Relaxed structures from a DFT study of SiF4 adsorbed on Si-terminated ZrSi2(021) (axes c < a < b)

They can include metastable forms and reference structures, such as a clean host or a free molecule. Learned potentials proposed many of the starting structures, and made any amorphous part.

A slab (F4Si37Zr18), relaxed in rev-vdW-DF2 with the first 30 atoms held:
59
Lattice="9.9472 0 0 -3.7619 9.2084 0 0 0 27.5" pbc="T T F"
Si 2.498 0.55 6
Si 4.559 3.619 6
Si 6.621 6.689 6
Si 7.399 1.712 6.352
Si -0.487 4.781 6.352
Si 1.575 7.851 6.352
Zr 9.669 0.187 7.045
Zr 1.783 3.256 7.045
Zr 3.845 6.326 7.045
Zr 4.782 1.242 7.301
Zr 6.844 4.311 7.301
Zr -1.041 7.381 7.301
Si -0.833 2.787 7.993
Si 1.229 5.856 7.993
Si 3.291 8.926 7.993
Si 2.007 0.879 8.345
Si 4.068 3.949 8.345
Si 6.13 7.018 8.345
Si 5.917 2.707 9.291
Si -1.969 5.777 9.291
Si 0.093 8.846 9.291
Si 8.756 0.8 9.642
Si 0.871 3.869 9.642
Si 2.932 6.939 9.642
Zr 3.141 2.345 10.335
Zr 5.202 5.414 10.335
Zr -2.683 8.484 10.335
Zr 6.14 0.33 10.591
Zr 8.202 3.4 10.591
Zr 0.316 6.469 10.591
Si 0.515 1.883 11.279
Si 2.576 4.95 11.279
Si 4.637 8.021 11.282
Si 5.394 3.057 11.665
Si -2.49 6.127 11.662
Si -0.428 9.198 11.665
Si 7.224 1.828 12.595
Si -0.663 4.899 12.594
Si 1.401 7.969 12.594
Si 2.26 2.936 13.004
Si 4.318 6.004 13.001
Si -3.564 9.079 13.001
Zr 4.561 1.39 13.645
Zr 6.622 4.461 13.638
Zr -1.264 7.53 13.637
Zr -0.394 2.493 13.871
Zr 1.667 5.561 13.871
Zr 3.73 8.63 13.882
Si 1.815 1.009 14.531
Si 3.876 4.077 14.532
Si 5.949 7.14 14.501
Si 7.027 1.967 14.932
Si -0.862 5.033 14.933
Si 1.197 8.098 14.931
F 3.934 8.42 17.354
F 6.476 8.385 17.828
F 5.127 6.179 17.851
Si 5.091 7.72 18.17
F 4.799 7.913 19.706

A slab (F4Si37Zr18), relaxed in rev-vdW-DF2 with the first 30 atoms held:
59
Lattice="9.9472 0 0 -3.7619 9.2084 0 0 0 27.5" pbc="T T F"
Si 2.498 0.55 6
Si 4.559 3.619 6
Si 6.621 6.689 6
Si 7.399 1.712 6.352
Si -0.487 4.781 6.352
Si 1.575 7.851 6.352
Zr 9.669 0.187 7.045
Zr 1.783 3.256 7.045
Zr 3.845 6.326 7.045
Zr 4.782 1.242 7.301
Zr 6.844 4.311 7.301
Zr -1.041 7.381 7.301
Si -0.833 2.787 7.993
Si 1.229 5.856 7.993
Si 3.291 8.926 7.993
Si 2.007 0.879 8.345
Si 4.068 3.949 8.345
Si 6.13 7.018 8.345
Si 5.917 2.707 9.291
Si -1.969 5.777 9.291
Si 0.093 8.846 9.291
Si 8.756 0.8 9.642
Si 0.871 3.869 9.642
Si 2.932 6.939 9.642
Zr 3.141 2.345 10.335
Zr 5.202 5.414 10.335
Zr -2.683 8.484 10.335
Zr 6.14 0.33 10.591
Zr 8.202 3.4 10.591
Zr 0.316 6.469 10.591
Si 0.514 1.881 11.278
Si 2.576 4.952 11.279
Si 4.638 8.021 11.279
Si 5.394 3.059 11.666
Si -2.492 6.128 11.666
Si -0.43 9.197 11.665
Si 7.223 1.83 12.594
Si -0.664 4.9 12.595
Si 1.398 7.97 12.595
Si 2.257 2.935 13
Si 4.323 6.008 13.003
Si -3.564 9.077 13
Zr 4.56 1.392 13.642
Zr 6.622 4.46 13.646
Zr -1.265 7.531 13.644
Zr -0.394 2.492 13.872
Zr 1.668 5.562 13.869
Zr 3.73 8.63 13.871
Si 1.814 1.007 14.529
Si 3.874 4.073 14.508
Si 5.942 7.155 14.527
Si 7.026 1.96 14.932
Si -0.858 5.031 14.934
Si 1.203 8.101 14.934
F 6.064 4.718 17.426
F 4.423 2.778 17.86
F 3.614 5.222 18.068
Si 4.826 4.242 18.28
F 5.231 4.243 19.801

A slab (F4Si37Zr18), relaxed in rev-vdW-DF2 with the first 30 atoms held:
59
Lattice="9.9472 0 0 -3.7619 9.2084 0 0 0 27.5" pbc="T T F"
Si 2.498 0.55 6
Si 4.559 3.619 6
Si 6.621 6.689 6
Si 7.399 1.712 6.352
Si -0.487 4.781 6.352
Si 1.575 7.851 6.352
Zr 9.669 0.187 7.045
Zr 1.783 3.256 7.045
Zr 3.845 6.326 7.045
Zr 4.782 1.242 7.301
Zr 6.844 4.311 7.301
Zr -1.041 7.381 7.301
Si -0.833 2.787 7.993
Si 1.229 5.856 7.993
Si 3.291 8.926 7.993
Si 2.007 0.879 8.345
Si 4.068 3.949 8.345
Si 6.13 7.018 8.345
Si 5.917 2.707 9.291
Si -1.969 5.777 9.291
Si 0.093 8.846 9.291
Si 8.756 0.8 9.642
Si 0.871 3.869 9.642
Si 2.932 6.939 9.642
Zr 3.141 2.345 10.335
Zr 5.202 5.414 10.335
Zr -2.683 8.484 10.335
Zr 6.14 0.33 10.591
Zr 8.202 3.4 10.591
Zr 0.316 6.469 10.591
Si 0.513 1.882 11.282
Si 2.577 4.952 11.279
Si 4.637 8.02 11.279
Si 5.395 3.059 11.665
Si -2.491 6.126 11.665
Si -0.429 9.197 11.662
Si 7.225 1.83 12.594
Si -0.662 4.898 12.595
Si 1.399 7.969 12.594
Si 2.26 2.94 13.001
Si 4.322 6.006 13.004
Si -3.567 9.074 13.001
Zr 4.559 1.391 13.637
Zr 6.623 4.46 13.645
Zr -1.264 7.531 13.638
Zr -0.393 2.491 13.882
Zr 1.668 5.562 13.871
Zr 3.729 8.63 13.871
Si 1.826 1.001 14.501
Si 3.877 4.079 14.531
Si 5.938 7.147 14.532
Si 7.021 1.959 14.932
Si -0.859 5.037 14.932
Si 1.2 8.103 14.932
F -0.169 2.315 17.349
F 2.373 2.264 17.825
F 1.008 0.068 17.857
Si 0.983 1.611 18.169
F 0.691 1.814 19.703

A slab (F4Si37Zr18), relaxed in rev-vdW-DF2 with the first 30 atoms held:
59
Lattice="9.9472 0 0 -3.7619 9.2084 0 0 0 27.5" pbc="T T F"
Si 2.498 0.55 6
Si 4.559 3.619 6
Si 6.621 6.689 6
Si 7.399 1.712 6.352
Si -0.487 4.781 6.352
Si 1.575 7.851 6.352
Zr 9.669 0.187 7.045
Zr 1.783 3.256 7.045
Zr 3.845 6.326 7.045
Zr 4.782 1.242 7.301
Zr 6.844 4.311 7.301
Zr -1.041 7.381 7.301
Si -0.833 2.787 7.993
Si 1.229 5.856 7.993
Si 3.291 8.926 7.993
Si 2.007 0.879 8.345
Si 4.068 3.949 8.345
Si 6.13 7.018 8.345
Si 5.917 2.707 9.291
Si -1.969 5.777 9.291
Si 0.093 8.846 9.291
Si 8.756 0.8 9.642
Si 0.871 3.869 9.642
Si 2.932 6.939 9.642
Zr 3.141 2.345 10.335
Zr 5.202 5.414 10.335
Zr -2.683 8.484 10.335
Zr 6.14 0.33 10.591
Zr 8.202 3.4 10.591
Zr 0.316 6.469 10.591
Si 0.514 1.881 11.279
Si 2.576 4.951 11.279
Si 4.638 8.021 11.279
Si 5.393 3.058 11.666
Si -2.492 6.128 11.665
Si -0.43 9.198 11.666
Si 7.223 1.83 12.593
Si -0.664 4.9 12.595
Si 1.398 7.97 12.595
Si 2.258 2.935 13.002
Si 4.322 6.009 13
Si -3.565 9.075 13.001
Zr 4.561 1.392 13.645
Zr 6.622 4.46 13.642
Zr -1.264 7.531 13.644
Zr -0.393 2.492 13.871
Zr 1.667 5.561 13.869
Zr 3.729 8.63 13.871
Si 1.81 1.003 14.528
Si 3.879 4.08 14.509
Si 5.939 7.149 14.529
Si 7.029 1.962 14.931
Si -0.859 5.031 14.934
Si 1.203 8.1 14.934
F 4.198 1.877 17.471
F 5.509 4.075 17.784
F 2.951 4.036 18.139
Si 4.287 3.22 18.293
F 4.506 2.871 19.812

A slab (F4Si37Zr18), relaxed in rev-vdW-DF2 with the first 30 atoms held:
59
Lattice="9.9472 0 0 -3.7619 9.2084 0 0 0 27.5" pbc="T T F"
Si 2.498 0.55 6
Si 4.559 3.619 6
Si 6.621 6.689 6
Si 7.399 1.712 6.352
Si -0.487 4.781 6.352
Si 1.575 7.851 6.352
Zr 9.669 0.187 7.045
Zr 1.783 3.256 7.045
Zr 3.845 6.326 7.045
Zr 4.782 1.242 7.301
Zr 6.844 4.311 7.301
Zr -1.041 7.381 7.301
Si -0.833 2.787 7.993
Si 1.229 5.856 7.993
Si 3.291 8.926 7.993
Si 2.007 0.879 8.345
Si 4.068 3.949 8.345
Si 6.13 7.018 8.345
Si 5.917 2.707 9.291
Si -1.969 5.777 9.291
Si 0.093 8.846 9.291
Si 8.756 0.8 9.642
Si 0.871 3.869 9.642
Si 2.932 6.939 9.642
Zr 3.141 2.345 10.335
Zr 5.202 5.414 10.335
Zr -2.683 8.484 10.335
Zr 6.14 0.33 10.591
Zr 8.202 3.4 10.591
Zr 0.316 6.469 10.591
Si 0.514 1.882 11.28
Si 2.576 4.951 11.281
Si 4.638 8.021 11.281
Si 5.394 3.058 11.664
Si -2.491 6.128 11.664
Si -0.429 9.197 11.664
Si 7.223 1.83 12.595
Si -0.662 4.9 12.595
Si 1.401 7.968 12.592
Si 2.258 2.936 13.002
Si 4.321 6.006 13.003
Si -3.564 9.078 13.001
Zr 4.56 1.392 13.641
Zr 6.622 4.461 13.64
Zr -1.264 7.53 13.641
Zr -0.394 2.492 13.872
Zr 1.668 5.561 13.874
Zr 3.73 8.631 13.875
Si 1.815 1.008 14.53
Si 3.878 4.072 14.52
Si 5.945 7.148 14.52
Si 7.025 1.964 14.934
Si -0.861 5.032 14.934
Si 1.198 8.104 14.928
F 2.335 5.797 17.643
F 3.774 7.933 17.626
F 4.906 5.62 17.781
Si 3.649 6.47 18.197
F 3.567 6.537 19.767
